Relaxed point defects in GaTiSbO6 (P42nm)

Each is one defect in a periodic cell, named by the atoms that it adds and removes. Nearby atoms may have rearranged, and its site needn't be the most stable one. Unless it was free, the lattice is the bulk crystal's, which may come from another functional.

Ti in place of one Sb atom (Ga10O60Sb9Ti11, charge -1), loosely relaxed in r2SCAN:
90
Lattice="0 4.6016 9.058 9.2033 4.6016 0 -4.6016 9.2033 0" pbc="T T T"
Ga 9.187 4.612 0.022
Sb 2.284 2.285 1.508
O -0.894 3.707 1.52
O 3.696 3.697 1.525
O 0.897 5.499 1.522
O 5.495 5.494 1.522
Sb -2.306 6.912 1.511
Sb 2.305 6.899 1.502
Sb 6.916 6.888 1.497
O -0.895 8.311 1.522
O 3.709 8.306 1.513
O -3.708 10.096 1.528
O 0.901 10.102 1.519
O 5.496 10.102 1.516
Sb 2.31 11.52 1.493
O 3.71 12.908 1.528
O 1.393 3.208 3.014
Ti -0.005 4.599 2.997
Ti 4.601 4.592 2.992
O -1.393 5.996 3.008
O 3.208 5.994 3.007
O 7.807 5.995 3.02
O 1.399 7.808 3.005
O 6 7.803 2.999
Ti 0.009 9.21 2.993
Ti 4.607 9.201 2.981
O -1.391 10.598 3.012
O 3.207 10.593 2.998
O 1.392 12.407 3.009
O 6.002 12.408 3.024
Ti 4.602 13.8 3.099
O 0.894 5.5 4.513
O 5.491 5.489 4.515
Ga -2.293 6.904 4.531
Ga 2.301 6.9 4.517
Ga 6.898 6.896 4.524
O -0.884 8.311 4.515
O 3.709 8.299 4.505
O 8.308 8.308 4.514
O -3.708 10.092 4.524
O 0.906 10.097 4.504
O 5.5 10.095 4.506
Ga -2.307 11.498 4.523
Ga 2.313 11.502 4.512
O -0.903 12.906 4.506
O 3.713 12.909 4.524
Sb -0.001 4.604 6.046
O 3.195 6.002 6.046
O 1.406 7.797 6.048
O 6.004 7.802 6.045
Sb 0.009 9.217 6.04
Sb 4.603 9.199 6.031
O -1.392 10.622 6.041
O 3.19 10.59 6.035
O -3.191 12.413 6.044
O 1.398 12.385 6.038
O 6.007 12.401 6.046
Sb -0.007 13.787 6.041
Ti 4.599 13.811 6.024
O 3.201 15.207 6.045
O -1.4 6.001 6.052
O 0.909 5.508 7.549
Ti 2.299 6.898 7.525
O -0.914 8.311 7.535
O 3.694 8.291 7.534
O 8.307 8.286 7.543
O 0.916 10.109 7.541
O 5.496 10.117 7.533
Ti -2.345 11.466 7.524
Ti 2.349 11.543 7.514
Ti 6.853 11.555 7.487
O -0.911 12.897 7.544
O 3.696 12.891 7.513
O 0.914 14.699 7.532
O 5.513 14.711 7.514
Ti 2.345 16.063 7.487
O 1.403 7.8 9.04
O 6.006 7.794 9.034
Ga 0.004 9.214 9.042
Ga 4.612 9.186 9.046
O -1.409 10.608 9.049
O 3.205 10.601 9.042
O 7.793 10.61 9.037
O -3.2 12.401 9.044
O 1.41 12.4 9.041
O 6.001 12.406 9.042
Ga 0 13.801 9.043
Ga 4.603 13.804 9.014
O -1.401 15.211 9.04
O 3.202 15.198 9.032

Sb in place of one O atom (Ga10O59Sb11Ti10, charge +1), loosely relaxed in r2SCAN:
90
Lattice="0 4.6016 9.058 9.2033 4.6016 0 -4.6016 9.2033 0" pbc="T T T"
O 7.796 5.947 0.019
O 6.045 7.877 0.027
Ga 4.564 9.259 0.041
O -3.102 7.83 0.057
Ga -4.577 9.182 0.057
Sb 2.418 2.386 1.429
O -3.678 10.266 1.428
Sb 2.145 11.524 1.444
O -0.816 3.673 1.535
O 3.78 3.769 1.505
O 0.865 5.551 1.508
O 5.511 5.583 1.539
Sb -2.157 6.823 1.487
Sb 2.268 6.907 1.495
Sb 6.955 6.933 1.488
O -0.803 8.245 1.492
O 3.71 8.307 1.502
O 0.823 10.108 1.507
O 3.728 12.738 1.54
O 5.397 10.294 1.672
O 1.538 3.345 2.928
Ti 0.083 4.585 3.024
Ti 4.651 4.709 2.994
O -1.341 5.898 3.021
O 3.205 6.039 3.002
O -2.869 7.825 3.042
O 1.428 7.852 3.013
O 6.019 7.885 2.994
Ti 4.555 9.049 2.993
Ti -0.033 9.158 2.987
O -1.373 10.599 2.957
O 3.094 10.589 2.963
O 1.344 12.439 3.005
O 7.772 6.088 3.083
Ti 4.497 12.023 3.173
Sb -4.152 10.023 3.377
O 5.366 10.3 4.436
O 0.912 5.502 4.542
O 5.476 5.58 4.518
Ga 2.271 6.91 4.52
O -0.823 8.251 4.53
O 3.724 8.328 4.516
O 8.391 8.268 4.52
O 0.797 10.109 4.52
Ga -2.16 11.621 4.496
O -0.84 12.956 4.516
Ga -2.099 6.786 4.581
Ga 6.855 7.009 4.568
Ga 2.053 11.469 4.576
O 3.582 12.561 4.653
O 3.185 6.036 6.017
O 1.418 7.835 6.039
O 6.025 7.968 6.021
Sb 4.582 9.288 6.046
O -1.503 10.54 6.015
O -3.183 12.36 6.021
Sb 0.038 4.577 6.084
O -1.391 5.904 6.088
Sb -0.028 9.201 6.073
O 3.067 10.525 6.096
O 6.148 12.337 6.058
O 1.355 12.443 6.098
Sb 4.633 13.833 6.117
Sb -0.009 13.865 6.058
O 3.052 15.264 6.067
Ti 2.312 6.937 7.494
O 3.718 8.308 7.52
O 0.855 10.159 7.54
Ti -2.339 11.514 7.541
Ti 2.296 11.525 7.525
O -0.925 12.906 7.524
O 0.867 14.772 7.545
Ti 2.323 16.118 7.516
O 0.948 5.503 7.563
O 8.375 8.248 7.593
O -0.859 8.252 7.57
O 5.45 10.208 7.55
Ti 6.879 11.55 7.554
O 3.725 12.886 7.581
O 5.49 14.787 7.726
O 1.487 7.883 9
O 5.976 7.898 9.014
Ga 4.595 9.264 9.028
O -1.381 10.534 9.022
O 1.419 12.442 9.039
Ga -0.004 13.805 9.018
O -1.368 15.226 9.002
O 3.093 15.183 9.033
Ga 0.045 9.192 9.053
O 3.174 10.617 9.05

Sb in place of one O atom (Ga10O59Sb11Ti10, charge +3), loosely relaxed in r2SCAN:
90
Lattice="0 4.6016 9.058 9.2033 4.6016 0 -4.6016 9.2033 0" pbc="T T T"
O 7.787 6.02 0.004
O -1.444 6.053 0.002
Ga 4.563 9.232 0.01
O 3.128 10.596 0.005
Sb 0.713 2.117 1.503
O -0.79 3.585 1.505
O 3.846 3.79 1.493
O 0.874 5.512 1.509
O 5.465 5.538 1.496
Sb 2.349 6.862 1.482
Sb 6.783 6.93 1.493
Sb -2.37 6.96 1.489
O 3.717 8.294 1.522
O -0.938 8.386 1.504
O 5.454 10.154 1.525
O 0.647 10.268 1.49
Sb -1.21 11.14 1.491
Sb 2.271 11.543 1.489
O 3.711 12.946 1.497
Ti 4.623 4.675 3.043
O 3.204 5.99 3.009
O 7.786 6.011 2.975
O -1.436 6.056 2.978
O 1.423 7.786 2.966
O 6.003 7.867 3.011
Ti 4.568 9.227 2.984
O 3.146 10.6 2.971
O 1.395 12.43 3.009
O 5.958 12.507 2.99
O 1.267 3.224 3.062
Ti 0.015 4.78 3.079
Ti -0.028 8.971 3.156
Ti 4.393 13.643 3.151
O -1.23 10.489 3.345
O 0.892 5.545 4.521
O 5.525 5.522 4.5
Ga 2.349 6.94 4.527
Ga 6.913 6.96 4.514
O 3.697 8.341 4.491
O 8.252 8.391 4.505
O 0.964 9.963 4.545
O -3.779 10.092 4.478
O 5.46 10.13 4.5
Ga 2.206 11.424 4.51
Ga -2.354 11.515 4.52
Ga 6.822 11.489 4.532
O -0.924 12.921 4.461
O -0.894 8.191 4.584
O 3.637 12.865 4.594
Sb -0.03 4.612 6.036
O 3.186 5.999 5.999
O 1.388 7.771 6.03
O 5.951 7.779 6.042
Sb 4.585 9.211 6.034
O 3.195 10.621 6.037
O -3.224 12.411 6.031
O 1.369 12.37 6.002
O 5.983 12.441 6.047
Sb -0.025 13.799 5.986
O 3.196 15.233 6.011
O -1.427 6.026 6.055
Sb 0.008 9.194 6.082
O -1.45 10.559 6.06
Sb 4.605 13.861 6.076
Ti 2.287 6.907 7.512
O 8.224 8.248 7.465
O 3.661 8.332 7.536
O 0.907 10.146 7.54
O 5.52 10.14 7.505
Ti -2.307 11.5 7.48
Ti 2.327 11.529 7.465
Ti 6.9 11.545 7.496
O -0.882 12.806 7.463
O 3.672 12.937 7.54
O 0.978 14.603 7.48
Ti 2.224 16.049 7.477
O 0.845 5.484 7.566
O -0.937 8.336 7.567
O 5.471 14.762 7.58
O -1.227 15.098 8.677
Ga 0.049 13.617 8.94
Ga 4.431 18.246 8.93
O 1.296 7.781 8.977
O 5.997 7.819 9.01
Ga -0.018 9.338 9.015
Ga 4.635 9.275 8.992
O 3.208 10.614 9.002
O -3.22 12.493 9.044
O 5.998 12.46 9.027
O 1.44 12.385 9.057

Sb in place of one O atom (Ga10O59Sb11Ti10, charge +5), loosely relaxed in r2SCAN:
90
Lattice="0 4.6016 9.058 9.2033 4.6016 0 -4.6016 9.2033 0" pbc="T T T"
O 1.4 3.191 0.02
O 5.938 3.168 0.013
Ga 4.573 4.595 0.005
O 7.805 6.036 0.011
O 5.973 7.809 0.016
Ga 4.572 9.237 0.043
O 3.168 10.638 0.017
Sb 2.315 2.286 1.509
O -0.913 3.78 1.55
O 0.894 5.538 1.483
O 5.561 5.507 1.535
Sb -2.404 6.891 1.46
Sb 2.326 6.934 1.476
Sb 6.938 6.96 1.534
O -0.966 8.248 1.456
O 3.665 8.347 1.548
O 0.835 9.99 1.546
O 5.464 10.09 1.538
Sb 2.156 11.415 1.541
O 3.557 12.896 1.464
O 3.688 3.716 1.574
O -3.725 10.079 1.565
Ti 4.446 13.623 2.818
Ti 4.604 4.758 2.943
Ti -0.018 4.859 2.913
Ti -0.08 8.927 2.918
O 1.338 3.268 2.975
O 3.207 6.038 3.002
O -1.453 6.05 3.003
O 1.359 7.743 3.016
O 5.995 7.819 3.035
Ti 4.574 9.193 3.03
O -1.422 10.53 3.004
O 3.207 10.646 3.02
O 5.933 12.434 3
O 7.897 6.049 3.067
O 1.238 12.295 3.105
Ga -0.518 11.365 4.384
O 0.849 5.534 4.511
O 5.522 5.506 4.506
Ga 2.326 6.898 4.548
Ga 6.782 6.914 4.55
O 8.449 8.179 4.531
O -0.938 8.255 4.508
O 3.679 8.325 4.524
O 0.826 10.077 4.531
O 5.463 10.106 4.517
Sb -3.868 11.369 4.479
Ga 2.396 11.483 4.543
Ga 6.795 11.514 4.533
O 3.742 12.988 4.512
O -0.944 13.083 4.529
O 1.396 7.761 6.046
O -1.347 10.604 5.972
O 7.716 10.636 6.032
O 1.321 12.347 5.994
O -3.288 12.45 6.037
O 5.956 12.434 6.043
O 3.28 15.243 6.021
Sb -0.041 4.756 6.093
O 3.216 6.051 6.067
O 6.009 7.812 6.065
Sb -0.042 9.059 6.077
Sb 4.59 9.209 6.053
O 3.209 10.648 6.065
Sb 0.027 13.889 6.065
Sb 4.455 13.657 6.202
O 3.672 8.322 7.549
O 8.257 8.366 7.541
O 0.873 10.042 7.536
Ti 2.181 11.423 7.549
Ti -2.248 11.477 7.508
O -0.937 12.905 7.499
O 5.49 14.69 7.511
O 0.913 5.553 7.567
Ti 2.338 6.93 7.556
O -0.961 8.259 7.575
O 5.494 10.105 7.564
Ti 6.832 11.485 7.602
O 0.958 14.708 7.554
Ti 2.318 16.169 7.584
O 3.574 12.872 7.675
Ga 0.017 4.642 9.024
Ga -0.027 9.154 9.049
O -1.443 10.605 9.009
O 3.176 10.585 9.044
O -3.253 12.392 8.995
O 1.337 12.357 9.036
Ga -0.017 13.798 9.016
O -1.399 15.201 9.049

Sb in place of one O atom (Ga10O59Sb11Ti10, charge +4, atomic moments summing to 0.8 μB), loosely relaxed in r2SCAN:
90
Lattice="0 4.6016 9.058 9.2033 4.6016 0 -4.6016 9.2033 0" pbc="T T T"
O 7.86 6.053 0.049
O 1.449 7.78 -0.001
Ga 4.56 9.231 0.011
O 3.135 10.599 0.001
Sb 0.627 2.159 1.502
O -0.806 3.608 1.496
O 3.786 3.817 1.488
O 0.881 5.52 1.505
O 5.477 5.52 1.497
Sb -2.37 6.946 1.483
Sb 2.367 6.858 1.469
Sb 6.758 6.941 1.492
O 3.729 8.289 1.529
O -0.93 8.365 1.503
O 5.458 10.142 1.53
O 0.654 10.263 1.502
Sb -1.157 11.171 1.493
Sb 2.291 11.54 1.483
O 3.724 12.951 1.503
O 7.853 6.041 2.936
O 1.298 3.229 3.023
O 3.215 5.994 3.014
O -1.423 6.056 2.978
O 1.426 7.777 2.964
O 6.005 7.853 3.026
Ti 4.568 9.228 2.996
O 3.15 10.605 2.977
O 1.382 12.419 2.995
O 5.967 12.491 2.996
Ti 4.64 4.687 3.055
Ti 0.034 4.802 3.078
Ti -0.016 8.932 3.138
Ti 4.418 13.613 3.172
O -1.335 10.462 3.268
O 5.535 5.519 4.501
O 0.904 5.553 4.528
Ga 2.363 6.931 4.534
Ga 6.939 6.968 4.517
O 3.692 8.336 4.496
O 8.279 8.389 4.491
O 0.912 9.991 4.511
O -3.792 10.091 4.481
O 5.466 10.124 4.503
Ga 2.201 11.419 4.51
Ga -2.371 11.529 4.509
Ga 6.826 11.48 4.534
O -0.917 12.917 4.457
O -0.897 8.196 4.576
O 3.635 12.855 4.596
Sb -0.029 4.613 6.038
O 3.186 5.994 6.025
O 1.386 7.79 6.032
O 5.952 7.773 6.041
Sb 4.588 9.206 6.035
O -1.47 10.564 6.034
O 3.188 10.606 6.038
O -3.226 12.417 6.031
O 1.373 12.375 6
O 5.99 12.443 6.049
Sb -0.025 13.792 6.001
O 3.187 15.224 6.014
O -1.417 6.031 6.052
Sb -0.012 9.214 6.069
Sb 4.602 13.859 6.091
Ti 2.257 6.93 7.498
O 3.666 8.311 7.543
O 8.211 8.254 7.46
O 5.539 10.129 7.509
O 0.9 10.154 7.524
Ti -2.312 11.498 7.479
Ti 2.33 11.531 7.465
Ti 6.906 11.553 7.485
O -0.889 12.803 7.469
O 3.672 12.935 7.544
O 0.945 14.617 7.506
Ti 2.215 16.046 7.478
O 0.838 5.496 7.573
O -0.927 8.337 7.567
O 5.473 14.761 7.586
O -1.302 15.068 8.76
Ga 0.042 13.597 8.949
Ga 4.439 18.223 8.922
O 1.319 7.794 9.007
O 5.979 7.807 9.025
Ga 4.639 9.275 8.99
Ga -0.014 9.36 9.008
O 3.22 10.609 8.991
O 5.994 12.447 9.015
O -3.217 12.487 9.043
O -1.447 10.654 9.053

Sb in place of one Ti atom (Ga10O60Sb11Ti9, charge +1), loosely relaxed in r2SCAN:
90
Lattice="0 4.6016 9.058 9.2033 4.6016 0 -4.6016 9.2033 0" pbc="T T T"
Ga 4.594 9.209 0.003
Sb 2.328 2.32 1.5
O -0.899 3.705 1.519
O 3.724 3.713 1.527
O 0.896 5.493 1.522
O 5.507 5.51 1.517
Sb -2.284 6.875 1.48
Sb 2.3 6.902 1.504
Sb 6.887 6.927 1.486
O -0.905 8.298 1.516
O 3.703 8.312 1.528
O -3.71 10.095 1.498
O 0.878 10.094 1.529
O 5.501 10.099 1.523
Sb 2.275 11.486 1.51
O 3.711 12.915 1.499
O 1.386 3.188 3.004
Ti 0.003 4.605 2.988
Ti 4.614 4.628 2.996
O -1.404 6.001 3.007
O 3.212 5.999 3.008
O 7.815 5.995 3.012
O 1.39 7.803 3.009
O 6.007 7.802 3.012
Ti -0.011 9.175 2.996
Ti 4.601 9.198 3.001
O -1.416 10.581 3.006
O 3.22 10.616 3.009
O 1.419 12.427 3.013
O 5.994 12.408 3.008
Sb 4.606 13.804 3.008
O 0.898 5.493 4.501
O 5.51 5.509 4.512
Ga 2.303 6.901 4.519
Ga 6.889 6.927 4.541
O -0.907 8.293 4.512
O 3.708 8.31 4.509
O 8.304 8.305 4.506
O -3.702 10.1 4.523
O 0.882 10.089 4.503
O 5.501 10.098 4.513
Ga -2.265 11.532 4.514
Ga 2.27 11.471 4.522
Ga 6.914 11.479 4.536
O -0.878 12.916 4.504
O 3.704 12.906 4.521
Sb 0.006 4.595 6.027
O 3.205 6.007 6.045
O 1.405 7.796 6.045
Sb -0.006 9.195 6.035
Sb 4.596 9.209 6.04
O -1.409 10.601 6.039
O 3.197 10.615 6.041
O -3.191 12.392 6.034
O 1.411 12.401 6.042
O 6.001 12.403 6.049
Sb 0.013 13.811 6.036
O 3.2 15.208 6.049
O -1.402 5.998 6.053
O 6.002 7.805 6.062
Sb 4.599 13.805 6.084
O 0.915 5.503 7.527
Ti 2.31 6.904 7.514
O -0.904 8.288 7.537
O 3.692 8.3 7.541
O 8.303 8.292 7.531
O 0.91 10.103 7.532
O 5.507 10.113 7.54
Ti -2.29 11.512 7.515
Ti 2.289 11.495 7.527
Ti 6.905 11.5 7.522
O -0.905 12.901 7.532
O 0.912 14.711 7.544
Ti 2.298 16.106 7.528
O 3.684 12.899 7.554
O 5.508 14.722 7.552
Ga 0.004 4.604 9.006
O 1.406 7.792 9.045
O 6.013 7.805 9.048
Ga 0.008 9.193 9.044
Ga 4.605 9.211 9.048
O -1.39 10.596 9.023
O 3.195 10.606 9.041
O 7.796 10.612 9.042
O -3.19 12.396 9.039
O 1.398 12.398 9.042
O 5.997 12.413 9.028
Ga -0.003 13.802 9.048
O -1.406 15.205 9.042
O 3.196 15.217 9.054
